Relaxed structures: R-3m NaTmS2(10-14) on Fd-3m Ge(100)

1 cell of NaTmS2(10-14) on 2 of Ge(100), with [1-210] along [011]; the film is strained by +2.7% and +0.7% in the plane and −0.3% along its normal. The learned potential PET-MAD placed the film on the substrate, for up to three pairs of terminations. DFT then relaxed up to 6 Å on each side of the interface, with the rest of the substrate held and the rest of the film rigid, and the same atoms of each slab alone.

The interface (32 Ge, 4 H, 7 Na, 14 S and 7 Tm atoms), relaxed in r2SCAN+rVV10:
64
Lattice="4.0008 0 0 0 8.0016 0 0 0 56" pbc="T T F"
H 1.194 2.016 7.477
H 2.812 2.007 7.482
H 1.194 6.016 7.477
H 2.812 6.008 7.482
Ge 0.005 2.009 8.421
Ge 0.005 6.01 8.421
Ge 0.003 0.008 9.798
Ge 0.003 4.009 9.798
Ge 2.004 0.005 11.207
Ge 2.004 4.005 11.207
Ge 2.001 2.005 12.628
Ge 2.001 6.005 12.628
Ge 0 2 14.045
Ge 0 6.001 14.045
Ge 0 0 15.46
Ge 0 4.001 15.46
Ge 2 0 16.874
Ge 2 4.001 16.874
Ge 2 2 18.289
Ge 2 6.001 18.289
Ge 0 2 19.703
Ge 0 6.001 19.703
Ge 0 0 21.118
Ge 0 4.001 21.118
Ge 2 0 22.532
Ge 2 4.001 22.532
Ge 2 2 23.947
Ge 2 6.001 23.947
Ge 0.001 1.988 25.376
Ge 0.002 6.013 25.366
Ge 3.858 4.009 26.757
Ge 0.04 7.994 26.833
Ge 1.822 3.994 28.204
Ge 2.057 7.997 28.31
Ge 2.763 2.092 29.49
Ge 2.791 5.895 29.473
Tm 3.78 3.972 31.556
Na 3.804 0.042 31.675
S 1.724 2.148 31.7
S 1.705 5.88 31.747
S 3.798 4.055 34.274
Tm 1.803 5.878 34.425
Na 1.814 1.917 34.465
S 3.8 7.748 34.521
S 1.8 5.873 37.094
Na 3.799 3.804 37.191
Tm 3.8 7.805 37.19
S 1.798 1.736 37.288
S 3.8 7.797 39.867
Tm 1.799 1.727 39.962
Na 1.799 5.727 39.964
S 3.798 3.66 40.06
S 1.8 1.719 42.64
Tm 3.8 3.651 42.735
Na 3.799 7.651 42.736
S 1.798 5.584 42.833
S 3.8 3.71 45.478
Na 1.798 1.614 45.576
Tm 1.799 5.582 45.579
S 3.799 7.495 45.58
Tm 3.8 7.673 48.213
S 1.801 5.75 48.307
Na 3.803 3.534 48.373
S 1.801 1.433 48.487

The strained slab of R-3m NaTmS2(10-14) alone (7 Na, 14 S and 7 Tm atoms), relaxed in r2SCAN+rVV10:
28
Lattice="4.0008 0 0 0 8.0016 0 0 0 30.24" pbc="T T F"
S 1.805 2.177 6.682
Na 3.806 0.032 6.767
S 1.805 5.782 6.865
Tm 3.805 3.902 6.974
Na 1.805 1.911 9.539
S 3.805 4.07 9.546
Tm 1.805 5.946 9.554
S 3.805 7.782 9.656
S 1.806 5.93 12.25
Na 3.805 3.86 12.346
Tm 3.805 7.862 12.345
S 1.804 1.793 12.443
S 3.806 7.854 15.023
Tm 1.805 1.784 15.118
Na 1.805 5.784 15.119
S 3.804 3.717 15.216
S 1.806 1.776 17.796
Tm 3.805 3.707 17.891
Na 3.805 7.708 17.892
S 1.804 5.64 17.989
S 3.805 3.767 20.634
Na 1.804 1.671 20.732
Tm 1.805 5.639 20.735
S 3.804 7.551 20.735
Tm 3.805 7.73 23.369
Na 3.809 3.591 23.529
S 1.807 5.807 23.463
S 1.807 1.49 23.643
